Relaxed crystal structures

LaIn2Br5 (Pnma), relaxed in r2SCAN:
{"group": "Pnma", "cell": {"a": 13.344, "b": 9.311, "c": 8.527}, "sites": [["La", "4c", 0.0059, 0.25, 0.08], ["In", "8d", 0.1725, 0.4965, 0.55], ["Br", "4c", 0.0035, 0.25, 0.4346], ["Br", "4c", 0.1893, 0.25, 0.8813], ["Br", "4c", 0.2875, 0.25, 0.3367], ["Br", "8d", 0.0778, 0.5459, 0.1712]]}

LaBi2O4Cl (P4/mmm), relaxed in r2SCAN:
{"group": "P4/mmm", "cell": {"a": 3.953, "c": 9.157}, "sites": [["La", "1a", 0, 0, 0], ["Bi", "2h", 0.5, 0.5, 0.2828], ["O", "4i", 0, 0.5, 0.1662], ["Cl", "1b", 0, 0, 0.5]]}

LaBi2O4Cl (P21/c), relaxed in r2SCAN:
{"group": "P2_1/c", "cell": {"a": 9.1, "b": 11.601, "c": 5.614, "beta": 90.44}, "sites": [["La", "4e", 0.0071, 0.1294, 0.7651], ["Bi", "4e", 0.2893, 0.0889, 0.2362], ["Bi", "4e", 0.2869, 0.8651, 0.7377], ["O", "4e", 0.1192, 0.1982, 0.1508], ["O", "4e", 0.1729, -0.0184, -0.0143], ["O", "4e", 0.1673, -0.0017, 0.5005], ["O", "4e", 0.171, 0.7442, -0.0132], ["Cl", "4e", 0.4869, 0.1322, 0.7566]]}

Tl2LaBr5 (Pnma), relaxed in r2SCAN:
{"group": "Pnma", "cell": {"a": 13.431, "b": 9.346, "c": 8.528}, "sites": [["Tl", "8d", 0.1715, 0.0065, 0.057], ["La", "4c", 0.0066, 0.25, 0.5784], ["Br", "4c", 0.0047, 0.25, 0.9329], ["Br", "4c", 0.1871, 0.25, 0.3763], ["Br", "4c", 0.2898, 0.25, 0.8376], ["Br", "8d", 0.0768, 0.5455, 0.6714]]}

LaZrTa3O11 (C2), relaxed in r2SCAN:
{"group": "C2", "cell": {"a": 6.297, "b": 10.872, "c": 12.506, "beta": 90.22}, "sites": [["La", "2a", 0, 0, 0], ["La", "2b", 0, 0.3341, 0.5], ["Zr", "4c", 0.1778, 0.8473, 0.2485], ["Ta", "2a", 0, 0.3339, 0], ["Ta", "2b", 0, 0.9961, 0.5], ["Ta", "4c", 0.138, 0.1689, 0.2518], ["Ta", "4c", 0.1794, 0.4888, 0.2495], ["O", "4c", 0.0045, 0.0032, 0.7915], ["O", "4c", 0.0012, 0.3347, 0.2916], ["O", "4c", 0.0893, 0.1978, 0.0955], ["O", "4c", 0.0938, 0.1378, 0.4056], ["O", "4c", 0.1235, 0.5476, 0.7494], ["O", "4c", 0.1391, 0.7929, 0.7515], ["O", "4c", 0.1514, 0.4532, 0.0955], ["O", "4c", 0.1582, 0.8821, 0.4134], ["O", "4c", 0.2409, 0.8549, 0.085], ["O", "4c", 0.2459, 0.4813, 0.4047], ["O", "4c", 0.2513, 0.6623, 0.2512]]}

LaZrTa3O11 (P6322), relaxed in r2SCAN:
{"group": "P6_322", "cell": {"a": 6.322, "c": 12.471}, "sites": [["La", "2c", "1/3", "2/3", 0.25], ["Zr", "2d", "1/3", "2/3", 0.75], ["Ta", "6g", 0.3513, 0, 0], ["O", "12i", 0.4262, 0.0421, 0.1528], ["O", "6g", 0.7599, 0, 0], ["O", "4f", "1/3", "2/3", 0.0281]]}

LaZrTa3O11 (C2221), relaxed in r2SCAN:
{"group": "C222_1", "cell": {"a": 6.376, "b": 10.856, "c": 12.469}, "sites": [["La", "4b", 0, 0.3326, 0.25], ["Zr", "4b", 0, 0.6677, 0.25], ["Ta", "4a", 0.3443, 0, 0], ["Ta", "8c", -0.1782, 0.1772, 0], ["O", "4a", 0.771, 0, 0], ["O", "8c", 0.1218, -0.1233, -0.0005], ["O", "8c", 0.0008, 0.3344, 0.028], ["O", "8c", 0.4045, 0.0213, 0.1524], ["O", "8c", -0.2356, 0.1925, 0.1531], ["O", "8c", -0.1711, -0.2119, 0.1532]]}

LaBi2O4Br (P4/mmm), relaxed in r2SCAN:
{"group": "P4/mmm", "cell": {"a": 3.974, "c": 9.403}, "sites": [["La", "1a", 0, 0, 0], ["Bi", "2h", 0.5, 0.5, 0.274], ["O", "4i", 0, 0.5, 0.1612], ["Br", "1b", 0, 0, 0.5]]}

LaBi2O4Br (P21/c), relaxed in r2SCAN:
{"group": "P2_1/c", "cell": {"a": 9.337, "b": 11.646, "c": 5.649, "beta": 90.62}, "sites": [["La", "4e", 0.0064, 0.1297, 0.7656], ["Bi", "4e", 0.2809, 0.0894, 0.2371], ["Bi", "4e", 0.2785, 0.866, 0.7387], ["O", "4e", 0.1165, 0.1993, 0.1476], ["O", "4e", 0.1676, -0.0182, -0.0136], ["O", "4e", 0.1622, -0.0013, 0.5006], ["O", "4e", 0.1669, 0.7441, -0.0124], ["Br", "4e", 0.4849, 0.1327, 0.7544]]}
